Relaxed structures from a DFT study of these cases:
- the reaction Al* + F* + HCl(g) → AlCl* + HF(g) at a top Al atom (originally bonded to 3 N and 3 F) on AlN(0001), with three F for every four top Al atoms
- the reaction Al* + F* + SiCl4(g) → AlCl* + SiFCl3(g) at a top Al atom (originally bonded to 3 N and 3 F) on AlN(0001), with three F for every four top Al atoms
- a top Al atom (originally bonded to 3 N and 3 F) carrying 1 Cl (the surface has 1 F fewer) on AlN(0001), with three F for every four top Al atoms

They can include metastable forms and reference structures, such as a clean host or a free molecule. Learned potentials proposed many of the starting structures, and made any amorphous part.

A slab (Al64F12H12N64), relaxed in r2SCAN+rVV10 with the first 76 atoms held:
152
Lattice="12.415 0 0 -6.2075 10.7517 0 0 0 30" pbc="T T F"
H 1.543 0.901 6
H 4.665 0.901 6
H 7.751 0.901 6
H 10.872 0.901 6
H 0 3.574 6
H 6.208 3.574 6
H -1.561 6.277 6
H 1.561 6.277 6
H 4.647 6.277 6
H 7.768 6.277 6
H -3.103 8.949 6
H 3.104 8.949 6
N 1.554 0.895 7.023
N 4.654 0.895 7.023
N 7.761 0.895 7.023
N 10.862 0.895 7.023
N 0 3.586 7.022
N 3.104 3.584 7.022
N 6.208 3.586 7.022
N 9.311 3.584 7.022
N -1.55 6.271 7.023
N 1.55 6.271 7.023
N 4.658 6.271 7.023
N 7.758 6.271 7.023
N -3.104 8.962 7.022
N 0 8.96 7.022
N 3.104 8.962 7.022
N 6.208 8.96 7.022
Al 0 1.792 7.617
Al 6.208 1.792 7.617
Al 3.104 1.865 7.586
Al 9.311 1.865 7.586
Al -1.615 4.443 7.586
Al 1.616 4.443 7.586
Al 4.592 4.443 7.586
Al 7.823 4.443 7.586
Al -3.104 7.168 7.617
Al 0 7.241 7.586
Al 3.104 7.168 7.617
Al 6.208 7.241 7.586
Al -4.719 9.819 7.586
Al -1.488 9.819 7.586
Al 1.488 9.819 7.586
Al 4.719 9.819 7.586
N 0 1.792 9.481
N 3.104 1.792 9.481
N 6.207 1.792 9.481
N 9.311 1.792 9.481
N -1.552 4.48 9.481
N 1.552 4.48 9.481
N 4.656 4.48 9.481
N 7.759 4.48 9.481
N -3.104 7.168 9.481
N 0 7.168 9.481
N 3.104 7.168 9.481
N 6.207 7.168 9.481
N -4.656 9.856 9.481
N -1.552 9.856 9.481
N 1.552 9.856 9.481
N 4.656 9.856 9.481
Al 1.552 0.896 10.069
Al 4.656 0.896 10.069
Al 7.759 0.896 10.069
Al 10.863 0.896 10.069
Al 0 3.584 10.069
Al 3.104 3.584 10.069
Al 6.207 3.584 10.069
Al 9.311 3.584 10.069
Al -1.552 6.272 10.069
Al 1.552 6.272 10.069
Al 4.656 6.272 10.069
Al 7.759 6.272 10.069
Al -3.104 8.96 10.069
Al 0 8.96 10.069
Al 3.104 8.96 10.069
Al 6.208 8.96 10.069
N 1.518 0.863 11.946
N 7.742 0.942 11.946
N 3.099 3.56 11.928
N -1.509 6.264 11.946
N 4.653 6.274 11.904
N 7.785 6.281 11.927
N 3.086 8.973 11.927
N 4.673 0.88 11.986
N 10.85 0.901 11.967
N 0.005 3.566 11.967
N 6.214 3.608 11.95
N 9.322 3.596 11.968
N 1.574 6.254 11.95
N -3.096 8.978 11.986
N -0.023 8.956 11.987
N 6.18 8.952 11.951
Al 3.076 1.762 12.509
Al 4.636 4.499 12.524
Al 6.201 7.142 12.524
Al -3.063 7.159 12.518
Al 3.13 7.176 12.531
Al 1.539 9.895 12.51
Al -0.011 1.778 12.608
Al 6.201 1.84 12.601
Al 9.304 1.809 12.601
Al -1.535 4.478 12.601
Al 1.564 4.455 12.575
Al 7.775 4.503 12.575
Al 0.045 7.15 12.595
Al -4.695 9.826 12.594
Al 4.628 9.858 12.575
Al -1.552 9.856 12.669
N 3.025 1.72 14.346
N 1.529 9.96 14.347
N 4.58 4.518 14.358
N -3.003 7.135 14.352
N 6.212 7.083 14.358
N 3.174 7.215 14.363
N -0.013 1.756 14.506
N 9.287 1.822 14.5
N 6.179 1.936 14.508
N 1.605 4.415 14.47
N -1.513 4.486 14.5
N 7.788 4.559 14.471
N 0.139 7.119 14.504
N -4.766 9.76 14.503
N 4.572 9.842 14.472
N -1.552 9.856 14.783
Al 3.183 3.489 14.979
Al 6.152 3.819 15.045
Al 1.782 6.201 15.046
Al 7.801 6.387 14.982
Al 6.032 8.795 15.043
Al 2.981 8.94 14.983
Al 1.53 0.818 15.064
Al 10.826 0.881 15.106
Al 7.706 0.954 15.065
Al 4.602 1.076 15.103
Al 0.031 3.562 15.106
Al 9.316 3.623 15.103
Al -1.473 6.289 15.066
Al -3.235 8.825 15.104
Al 0.182 8.915 15.101
Al 4.656 6.272 15.227
F 4.26 2.579 16.3
F 5.919 5.15 16.343
F 3.051 5.735 16.343
F -4.366 7.783 16.301
F 4.997 7.928 16.343
F 1.649 8.462 16.301
F 2.012 0.637 16.668
F 7.322 0.631 16.672
F -1.555 6.785 16.673
F 10.835 0.673 16.757
F 0.204 3.682 16.757
F 9.133 3.716 16.754

A slab (Al64ClF11H12N64), relaxed in r2SCAN+rVV10 with the first 76 atoms held:
152
Lattice="12.415 0 0 -6.2075 10.7517 0 0 0 30" pbc="T T F"
H 1.543 0.901 6
H 4.665 0.901 6
H 7.751 0.901 6
H 10.872 0.901 6
H 0 3.574 6
H 6.208 3.574 6
H -1.561 6.277 6
H 1.561 6.277 6
H 4.647 6.277 6
H 7.768 6.277 6
H -3.103 8.949 6
H 3.104 8.949 6
N 1.554 0.895 7.023
N 4.654 0.895 7.023
N 7.761 0.895 7.023
N 10.862 0.895 7.023
N 0 3.586 7.022
N 3.104 3.584 7.022
N 6.208 3.586 7.022
N 9.311 3.584 7.022
N -1.55 6.271 7.023
N 1.55 6.271 7.023
N 4.658 6.271 7.023
N 7.758 6.271 7.023
N -3.104 8.962 7.022
N 0 8.96 7.022
N 3.104 8.962 7.022
N 6.208 8.96 7.022
Al 0 1.792 7.617
Al 6.208 1.792 7.617
Al 3.104 1.865 7.586
Al 9.311 1.865 7.586
Al -1.615 4.443 7.586
Al 1.616 4.443 7.586
Al 4.592 4.443 7.586
Al 7.823 4.443 7.586
Al -3.104 7.168 7.617
Al 0 7.241 7.586
Al 3.104 7.168 7.617
Al 6.208 7.241 7.586
Al -4.719 9.819 7.586
Al -1.488 9.819 7.586
Al 1.488 9.819 7.586
Al 4.719 9.819 7.586
N 0 1.792 9.481
N 3.104 1.792 9.481
N 6.207 1.792 9.481
N 9.311 1.792 9.481
N -1.552 4.48 9.481
N 1.552 4.48 9.481
N 4.656 4.48 9.481
N 7.759 4.48 9.481
N -3.104 7.168 9.481
N 0 7.168 9.481
N 3.104 7.168 9.481
N 6.207 7.168 9.481
N -4.656 9.856 9.481
N -1.552 9.856 9.481
N 1.552 9.856 9.481
N 4.656 9.856 9.481
Al 1.552 0.896 10.069
Al 4.656 0.896 10.069
Al 7.759 0.896 10.069
Al 10.863 0.896 10.069
Al 0 3.584 10.069
Al 3.104 3.584 10.069
Al 6.207 3.584 10.069
Al 9.311 3.584 10.069
Al -1.552 6.272 10.069
Al 1.552 6.272 10.069
Al 4.656 6.272 10.069
Al 7.759 6.272 10.069
Al -3.104 8.96 10.069
Al 0 8.96 10.069
Al 3.104 8.96 10.069
Al 6.208 8.96 10.069
N 1.521 0.868 11.942
N 7.745 0.938 11.943
N 3.112 3.57 11.939
N 1.568 6.255 11.948
N 4.653 6.273 11.914
N 7.778 6.281 11.925
N 3.084 8.976 11.921
N 6.18 8.952 11.949
N 4.67 0.875 11.982
N 10.854 0.904 11.961
N 0.012 3.569 11.965
N 6.211 3.603 11.956
N 9.329 3.593 11.959
N -1.52 6.267 11.951
N -3.099 8.97 11.992
N -0.024 8.956 11.988
Al 3.079 1.766 12.506
Al 6.204 7.145 12.536
Al -3.08 7.15 12.546
Al 3.121 7.181 12.517
Al 1.539 9.892 12.51
Al -0.008 1.781 12.604
Al 6.2 1.827 12.591
Al 9.307 1.808 12.594
Al -1.53 4.479 12.596
Al 1.57 4.458 12.577
Al 4.647 4.505 12.554
Al 7.782 4.501 12.558
Al 0.036 7.149 12.594
Al -4.695 9.83 12.588
Al 4.628 9.861 12.565
Al -1.557 9.85 12.671
N 3.031 1.729 14.339
N 3.148 7.226 14.344
N 1.528 9.954 14.347
N 4.626 4.533 14.424
N 7.801 4.536 14.431
N -3.043 7.112 14.39
N 6.202 7.097 14.378
N -0.009 1.763 14.5
N 9.291 1.818 14.491
N 6.177 1.9 14.497
N 1.623 4.421 14.474
N -1.501 4.483 14.49
N 0.12 7.119 14.503
N -4.772 9.776 14.486
N 4.569 9.854 14.451
N -1.562 9.847 14.784
Al 3.198 3.488 14.997
Al 6.206 3.747 15.017
Al 1.761 6.213 15.049
Al 6.034 8.824 15.034
Al 2.988 8.947 14.988
Al 1.533 0.826 15.054
Al 7.717 0.943 15.059
Al 10.832 0.885 15.096
Al 4.592 1.058 15.105
Al 0.041 3.566 15.103
Al 9.329 3.62 15.082
Al -1.49 6.281 15.073
Al 7.757 6.345 15.065
Al -3.262 8.821 15.117
Al 0.176 8.911 15.097
Al 4.612 6.334 15.203
F 4.253 2.534 16.311
F 3.023 5.787 16.35
F -4.365 7.892 16.332
F 4.918 8.003 16.316
F 1.639 8.453 16.297
F 2.023 0.633 16.655
F 7.36 0.652 16.675
F 10.854 0.662 16.745
F 9.174 3.724 16.734
F -1.54 6.733 16.691
F 0.225 3.676 16.753
Cl 6.227 5.193 16.882

A slab (Al64ClF11H12N64), relaxed in r2SCAN+rVV10 with the first 76 atoms held:
152
Lattice="12.415 0 0 -6.2075 10.7517 0 0 0 30" pbc="T T F"
H 1.543 0.901 6
H 4.665 0.901 6
H 7.751 0.901 6
H 10.872 0.901 6
H 0 3.574 6
H 6.208 3.574 6
H -1.561 6.277 6
H 1.561 6.277 6
H 4.647 6.277 6
H 7.768 6.277 6
H -3.103 8.949 6
H 3.104 8.949 6
N 1.554 0.895 7.023
N 4.654 0.895 7.023
N 7.761 0.895 7.023
N 10.862 0.895 7.023
N 0 3.586 7.022
N 3.104 3.584 7.022
N 6.208 3.586 7.022
N 9.311 3.584 7.022
N -1.55 6.271 7.023
N 1.55 6.271 7.023
N 4.658 6.271 7.023
N 7.758 6.271 7.023
N -3.104 8.962 7.022
N 0 8.96 7.022
N 3.104 8.962 7.022
N 6.208 8.96 7.022
Al 0 1.792 7.617
Al 6.208 1.792 7.617
Al 3.104 1.865 7.586
Al 9.311 1.865 7.586
Al -1.615 4.443 7.586
Al 1.616 4.443 7.586
Al 4.592 4.443 7.586
Al 7.823 4.443 7.586
Al -3.104 7.168 7.617
Al 0 7.241 7.586
Al 3.104 7.168 7.617
Al 6.208 7.241 7.586
Al -4.719 9.819 7.586
Al -1.488 9.819 7.586
Al 1.488 9.819 7.586
Al 4.719 9.819 7.586
N 0 1.792 9.481
N 3.104 1.792 9.481
N 6.207 1.792 9.481
N 9.311 1.792 9.481
N -1.552 4.48 9.481
N 1.552 4.48 9.481
N 4.656 4.48 9.481
N 7.759 4.48 9.481
N -3.104 7.168 9.481
N 0 7.168 9.481
N 3.104 7.168 9.481
N 6.207 7.168 9.481
N -4.656 9.856 9.481
N -1.552 9.856 9.481
N 1.552 9.856 9.481
N 4.656 9.856 9.481
Al 1.552 0.896 10.069
Al 4.656 0.896 10.069
Al 7.759 0.896 10.069
Al 10.863 0.896 10.069
Al 0 3.584 10.069
Al 3.104 3.584 10.069
Al 6.207 3.584 10.069
Al 9.311 3.584 10.069
Al -1.552 6.272 10.069
Al 1.552 6.272 10.069
Al 4.656 6.272 10.069
Al 7.759 6.272 10.069
Al -3.104 8.96 10.069
Al 0 8.96 10.069
Al 3.104 8.96 10.069
Al 6.208 8.96 10.069
N 10.854 0.937 11.942
N 6.206 3.563 11.925
N 9.318 3.612 11.95
N -1.528 6.281 11.921
N 1.596 6.264 11.943
N 7.762 6.273 11.914
N -3.126 8.954 11.948
N 6.191 8.959 11.939
N 1.533 0.893 11.965
N 4.635 0.871 11.951
N 7.766 0.887 11.992
N 0.012 3.588 11.961
N 3.102 3.564 11.959
N 4.671 6.259 11.956
N 0.009 8.983 11.988
N 3.078 8.958 11.983
Al 6.18 1.78 12.546
Al 7.741 4.494 12.535
Al -3.102 7.146 12.517
Al 0.038 7.161 12.51
Al 4.646 9.891 12.506
Al -0.005 1.804 12.604
Al 3.092 1.774 12.596
Al 9.308 1.839 12.588
Al 4.663 4.45 12.558
Al -1.533 4.501 12.565
Al 1.567 4.476 12.594
Al 3.138 7.157 12.591
Al 6.233 7.162 12.555
Al -1.586 9.834 12.594
Al -4.684 9.851 12.577
Al 1.55 9.864 12.672
N -3.076 7.101 14.344
N 0.097 7.14 14.347
N 4.638 9.951 14.339
N 6.129 1.767 14.39
N 4.683 4.416 14.431
N 7.7 4.519 14.377
N 6.269 7.167 14.425
N 3.081 1.746 14.491
N -0.021 1.814 14.5
N 9.3 1.933 14.486
N 1.585 4.484 14.491
N -1.51 4.556 14.452
N 3.212 7.14 14.497
N -4.742 9.823 14.474
N -1.654 9.776 14.503
N 1.55 9.87 14.783
Al 9.281 3.803 15.034
Al 4.798 6.192 15.018
Al -1.505 6.379 14.988
Al -3.26 8.808 15.048
Al 6.078 8.927 14.997
Al 4.633 0.837 15.073
Al 1.515 0.869 15.102
Al 10.811 0.947 15.054
Al 7.718 1.102 15.117
Al 6.272 3.549 15.065
Al 0.006 3.616 15.096
Al 3.126 3.55 15.082
Al 1.614 6.285 15.059
Al -0.129 8.832 15.096
Al 3.277 8.934 15.106
Al 7.835 6.278 15.203
F 7.464 2.522 16.332
F 9.126 5.18 16.316
F -1.26 7.792 16.297
F -4.259 7.93 16.349
F 4.723 8.491 16.311
F 10.395 0.617 16.653
F 5.053 0.652 16.69
F 3.293 3.631 16.735
F -0.2 3.706 16.745
F 1.538 6.74 16.675
F 1.515 0.655 16.753
Cl 6.038 5.451 16.882

A slab (Al64ClF11H12N64), relaxed in r2SCAN+rVV10 with the first 76 atoms held:
152
Lattice="12.415 0 0 -6.2075 10.7517 0 0 0 30" pbc="T T F"
H 1.543 0.901 6
H 4.665 0.901 6
H 7.751 0.901 6
H 10.872 0.901 6
H 0 3.574 6
H 6.208 3.574 6
H -1.561 6.277 6
H 1.561 6.277 6
H 4.647 6.277 6
H 7.768 6.277 6
H -3.103 8.949 6
H 3.104 8.949 6
N 1.554 0.895 7.023
N 4.654 0.895 7.023
N 7.761 0.895 7.023
N 10.862 0.895 7.023
N 0 3.586 7.022
N 3.104 3.584 7.022
N 6.208 3.586 7.022
N 9.311 3.584 7.022
N -1.55 6.271 7.023
N 1.55 6.271 7.023
N 4.658 6.271 7.023
N 7.758 6.271 7.023
N -3.104 8.962 7.022
N 0 8.96 7.022
N 3.104 8.962 7.022
N 6.208 8.96 7.022
Al 0 1.792 7.617
Al 6.208 1.792 7.617
Al 3.104 1.865 7.586
Al 9.311 1.865 7.586
Al -1.615 4.443 7.586
Al 1.616 4.443 7.586
Al 4.592 4.443 7.586
Al 7.823 4.443 7.586
Al -3.104 7.168 7.617
Al 0 7.241 7.586
Al 3.104 7.168 7.617
Al 6.208 7.241 7.586
Al -4.719 9.819 7.586
Al -1.488 9.819 7.586
Al 1.488 9.819 7.586
Al 4.719 9.819 7.586
N 0 1.792 9.481
N 3.104 1.792 9.481
N 6.207 1.792 9.481
N 9.311 1.792 9.481
N -1.552 4.48 9.481
N 1.552 4.48 9.481
N 4.656 4.48 9.481
N 7.759 4.48 9.481
N -3.104 7.168 9.481
N 0 7.168 9.481
N 3.104 7.168 9.481
N 6.207 7.168 9.481
N -4.656 9.856 9.481
N -1.552 9.856 9.481
N 1.552 9.856 9.481
N 4.656 9.856 9.481
Al 1.552 0.896 10.069
Al 4.656 0.896 10.069
Al 7.759 0.896 10.069
Al 10.863 0.896 10.069
Al 0 3.584 10.069
Al 3.104 3.584 10.069
Al 6.207 3.584 10.069
Al 9.311 3.584 10.069
Al -1.552 6.272 10.069
Al 1.552 6.272 10.069
Al 4.656 6.272 10.069
Al 7.759 6.272 10.069
Al -3.104 8.96 10.069
Al 0 8.96 10.069
Al 3.104 8.96 10.069
Al 6.208 8.96 10.069
N 7.746 0.938 11.943
N -0.003 3.571 11.949
N -1.523 6.267 11.941
N 1.57 6.27 11.93
N 4.653 6.27 11.916
N 7.768 6.277 11.922
N 3.091 8.979 11.923
N 1.541 0.877 11.965
N 4.669 0.87 11.997
N 10.861 0.904 11.958
N 3.107 3.563 11.971
N 6.208 3.595 11.959
N 9.322 3.595 11.952
N -3.106 8.965 11.981
N -0.017 8.953 11.973
N 6.185 8.957 11.955
Al 1.536 4.483 12.524
Al 4.662 4.506 12.547
Al -3.086 7.147 12.529
Al 6.203 7.149 12.541
Al 3.123 7.186 12.518
Al 1.54 9.892 12.51
Al 3.099 1.749 12.569
Al -0.005 1.787 12.604
Al 6.203 1.816 12.616
Al 9.312 1.81 12.588
Al -1.543 4.482 12.587
Al 7.778 4.499 12.557
Al 0.032 7.151 12.577
Al -4.688 9.833 12.602
Al 4.632 9.865 12.575
Al -1.555 9.826 12.666
N 3.151 7.229 14.343
N 1.523 9.949 14.347
N 1.556 4.478 14.401
N 4.62 4.515 14.441
N 7.787 4.536 14.429
N -3.057 7.094 14.364
N 6.193 7.097 14.383
N -0.002 1.791 14.488
N 3.089 1.757 14.473
N 9.311 1.832 14.472
N 6.19 1.882 14.524
N -1.522 4.495 14.475
N 0.111 7.109 14.472
N -4.75 9.791 14.507
N 4.577 9.86 14.465
N -1.558 9.765 14.68
Al 3.093 3.575 14.773
Al 6.216 3.724 15.02
Al 1.738 6.248 15.047
Al 2.987 8.953 14.995
Al 1.514 0.85 15.119
Al 7.756 0.945 15.072
Al 10.843 0.902 15.101
Al 0.014 3.591 15.087
Al 9.322 3.625 15.075
Al -1.5 6.29 15.054
Al 7.755 6.346 15.051
Al -3.245 8.796 15.091
Al 6.044 8.829 15.054
Al 0.163 8.888 15.063
Al 4.66 0.905 15.179
Al 4.605 6.341 15.229
F 2.981 5.776 16.332
F -4.381 7.841 16.308
F 4.91 7.984 16.325
F 1.621 8.397 16.27
F -1.548 6.839 16.646
F 7.696 0.646 16.705
F 10.891 0.707 16.747
F 0.234 3.816 16.719
F 9.179 3.78 16.723
F 1.671 0.7 16.762
F 4.646 1.143 16.818
Cl 6.153 5.13 16.891

A slab (Al64ClF11H12N64), relaxed in r2SCAN+rVV10 with the first 76 atoms held:
152
Lattice="12.415 0 0 -6.2075 10.7517 0 0 0 30" pbc="T T F"
H 1.543 0.901 6
H 4.665 0.901 6
H 7.751 0.901 6
H 10.872 0.901 6
H 0 3.574 6
H 6.208 3.574 6
H -1.561 6.277 6
H 1.561 6.277 6
H 4.647 6.277 6
H 7.768 6.277 6
H -3.103 8.949 6
H 3.104 8.949 6
N 1.554 0.895 7.023
N 4.654 0.895 7.023
N 7.761 0.895 7.023
N 10.862 0.895 7.023
N 0 3.586 7.022
N 3.104 3.584 7.022
N 6.208 3.586 7.022
N 9.311 3.584 7.022
N -1.55 6.271 7.023
N 1.55 6.271 7.023
N 4.658 6.271 7.023
N 7.758 6.271 7.023
N -3.104 8.962 7.022
N 0 8.96 7.022
N 3.104 8.962 7.022
N 6.208 8.96 7.022
Al 0 1.792 7.617
Al 6.208 1.792 7.617
Al 3.104 1.865 7.586
Al 9.311 1.865 7.586
Al -1.615 4.443 7.586
Al 1.616 4.443 7.586
Al 4.592 4.443 7.586
Al 7.823 4.443 7.586
Al -3.104 7.168 7.617
Al 0 7.241 7.586
Al 3.104 7.168 7.617
Al 6.208 7.241 7.586
Al -4.719 9.819 7.586
Al -1.488 9.819 7.586
Al 1.488 9.819 7.586
Al 4.719 9.819 7.586
N 0 1.792 9.481
N 3.104 1.792 9.481
N 6.207 1.792 9.481
N 9.311 1.792 9.481
N -1.552 4.48 9.481
N 1.552 4.48 9.481
N 4.656 4.48 9.481
N 7.759 4.48 9.481
N -3.104 7.168 9.481
N 0 7.168 9.481
N 3.104 7.168 9.481
N 6.207 7.168 9.481
N -4.656 9.856 9.481
N -1.552 9.856 9.481
N 1.552 9.856 9.481
N 4.656 9.856 9.481
Al 1.552 0.896 10.069
Al 4.656 0.896 10.069
Al 7.759 0.896 10.069
Al 10.863 0.896 10.069
Al 0 3.584 10.069
Al 3.104 3.584 10.069
Al 6.207 3.584 10.069
Al 9.311 3.584 10.069
Al -1.552 6.272 10.069
Al 1.552 6.272 10.069
Al 4.656 6.272 10.069
Al 7.759 6.272 10.069
Al -3.104 8.96 10.069
Al 0 8.96 10.069
Al 3.104 8.96 10.069
Al 6.208 8.96 10.069
N 1.531 0.861 11.934
N 7.745 0.946 11.943
N 3.111 3.574 11.923
N 1.565 6.285 11.927
N 4.65 6.261 11.923
N 7.786 6.276 11.933
N 6.172 8.943 11.946
N 3.084 8.98 11.922
N 4.667 0.881 11.982
N 10.854 0.898 11.961
N 0.013 3.557 11.956
N 6.204 3.609 11.973
N 9.337 3.595 11.972
N -1.519 6.255 11.966
N -3.098 8.961 11.993
N -0.029 8.965 11.983
Al 3.08 1.782 12.516
Al 1.574 4.484 12.513
Al 6.206 7.134 12.529
Al 3.125 7.186 12.511
Al 1.535 9.899 12.5
Al 0.004 1.761 12.58
Al 6.194 1.828 12.602
Al 9.31 1.806 12.594
Al -1.512 4.464 12.615
Al 4.623 4.492 12.601
Al 7.782 4.496 12.576
Al -3.075 7.149 12.569
Al 0.031 7.162 12.585
Al -4.697 9.821 12.574
Al 4.626 9.857 12.568
Al -1.563 9.859 12.675
N 3.022 1.759 14.339
N 3.158 7.236 14.343
N 1.526 9.965 14.335
N 1.603 4.512 14.351
N -3.026 7.111 14.429
N 6.209 7.077 14.372
N 0.02 1.72 14.475
N 9.309 1.811 14.492
N 6.175 1.893 14.511
N -1.427 4.433 14.55
N 4.567 4.507 14.491
N 7.811 4.52 14.461
N 0.108 7.15 14.494
N -4.794 9.756 14.454
N 4.563 9.849 14.466
N -1.566 9.857 14.765
Al 0.196 3.502 15
Al 6.18 3.735 15.038
Al 1.743 6.246 14.995
Al 6.032 8.807 15.019
Al 2.972 8.953 14.988
Al 1.588 0.795 15.06
Al 10.852 0.88 15.08
Al 7.722 0.95 15.053
Al 4.562 1.075 15.131
Al 3.047 3.49 15.148
Al 9.352 3.601 15.104
Al -1.465 6.264 15.08
Al 7.764 6.339 15.081
Al -3.274 8.858 15.139
Al 0.159 8.94 15.066
Al 4.616 6.327 15.178
F 1.471 3.074 16.32
F -4.379 7.909 16.341
F 4.923 7.97 16.312
F 1.644 8.48 16.288
F 4.275 2.451 16.365
F 2.856 5.753 16.357
F 2.385 0.283 16.514
F 7.473 0.673 16.689
F 11.018 0.755 16.738
F -1.447 6.531 16.735
F 9.258 3.688 16.763
Cl 6.24 5.194 16.903
